Relaxed structures from a DFT study of gaseous ZrF2(OH); name: difluoro(hydroxo)zirconium

They can include metastable forms and fragments. An ion may have rearranged or come apart. Learned potentials proposed many of the starting structures.

The neutral form of ZrF2(OH) (2 F, 1 H, 1 O and 1 Zr atoms, doublet), relaxed in ωB97X-D3(BJ):
5
pbc="F F F"
Zr 0.158 0.524 -0.168
F 0.476 0.873 -2.031
F 0.376 1.932 1.124
O -0.373 -1.229 0.397
H -0.636 -2.101 0.678

The cation of ZrF2(OH) (2 F, 1 H, 1 O and 1 Zr atoms, charge +1, singlet), relaxed in ωB97X-D3(BJ):
5
pbc="F F F"
Zr 0.65 0.351 -0.064
F 0.535 0.739 -1.874
F 0.233 1.818 0.992
O -0.375 -1.119 0.383
H -1.044 -1.79 0.562

The anion of ZrF2(OH) (2 F, 1 H, 1 O and 1 Zr atoms, charge -1, singlet), relaxed in ωB97X-D3(BJ):
5
pbc="F F F"
Zr 0.263 0.127 0.398
F 2.156 0.6 0.236
F -0.605 0.202 2.152
O -0.664 -0.776 -1.114
H -1.15 -0.153 -1.672
